Relaxed surfaces of Tl2CdSnS4 (I-42m)

Miller indices refer to the conventional cell with roughly a = 7.8 Å, c = 6.7 Å. A slab's termination, or an adsorbate's site, needn't be the most stable one. Unless it was free, the lattice is the bulk crystal's, which may come from another functional.

A (110) slab (3 Cd, 12 S, 3 Sn and 6 Tl atoms), relaxed in r2SCAN+rVV10 with the first 12 atoms held:
24
Lattice="6.4409 0 0 -2.9596 5.7207 0 0 0 30.9066" pbc="T T F"
S 0.805 1.323 11.808
Tl 4.091 1.43 12.702
Tl -0.609 4.291 12.702
S 2.546 4.183 13.597
Cd 0 0 15.453
S 2.522 0.572 15.453
S -0.65 2.503 15.453
Sn 1.741 2.86 15.453
S 2.546 4.183 17.31
Tl 4.091 1.43 18.204
Tl -0.609 4.291 18.204
S 0.805 1.323 19.099
Tl -0.433 4.407 7.544
S 0.818 1.314 8.082
Sn 6.401 0.052 9.928
Cd 1.881 2.755 9.936
S 4.325 3.509 9.873
S 1.085 5.271 9.996
S 1.085 5.271 20.911
Sn 6.401 0.052 20.978
Cd 1.881 2.755 20.97
S 4.325 3.509 21.034
S 0.818 1.314 22.824
Tl -0.433 4.407 23.362

A (110) slab (3 Cd, 12 S, 3 Sn and 6 Tl atoms), relaxed in r2SCAN+rVV10 with the first 11 atoms held:
24
Lattice="6.4409 0 0 -2.9596 5.7207 0 0 0 30.0121" pbc="T T F"
S 0.805 1.323 11.808
Tl 4.091 1.43 12.702
Tl -0.609 4.291 12.702
S 2.546 4.183 13.597
Cd 0 0 15.453
S 2.522 0.572 15.453
S -0.65 2.503 15.453
Sn 1.741 2.86 15.453
S 2.546 4.183 17.31
Tl 4.091 1.43 18.204
Tl -0.609 4.291 18.204
Tl 3.308 0.082 7.095
Tl -1.447 2.975 7.095
S 0.856 1.407 8.075
S 4.272 3.467 9.846
S 1.117 5.388 9.846
Sn 0.03 0.049 9.917
Cd 1.762 2.896 10.05
S 0.784 1.288 18.86
S 4.219 3.386 20.677
S 1.068 5.303 20.677
Sn 3.46 5.686 20.778
Cd 1.709 2.808 20.91
S 0.761 1.25 22.598

A (100) slab (3 Cd, 12 S, 3 Sn and 6 Tl atoms), relaxed in r2SCAN+rVV10:
24
Lattice="6.6968 0 0 0 7.7813 0 0 0 24.807" pbc="T T F"
S 1.797 1.344 7.284
S 4.9 6.437 7.284
Cd 0 0 8.488
Sn 3.348 0 8.505
Tl 0 3.891 8.603
Tl 3.348 3.891 8.604
S 4.892 1.347 9.845
S 1.805 6.434 9.845
S 1.541 2.603 11.064
S 5.156 5.179 11.064
Tl 0 0 12.403
Tl 3.348 0 12.403
Sn 0 3.891 12.403
Cd 3.348 3.891 12.403
S 5.156 2.603 13.743
S 1.541 5.179 13.743
S 1.805 1.347 14.962
S 4.892 6.434 14.962
Tl 0 3.891 16.204
Tl 3.348 3.891 16.203
Cd 0 0 16.319
Sn 3.348 0 16.302
S 4.9 1.344 17.523
S 1.797 6.437 17.523
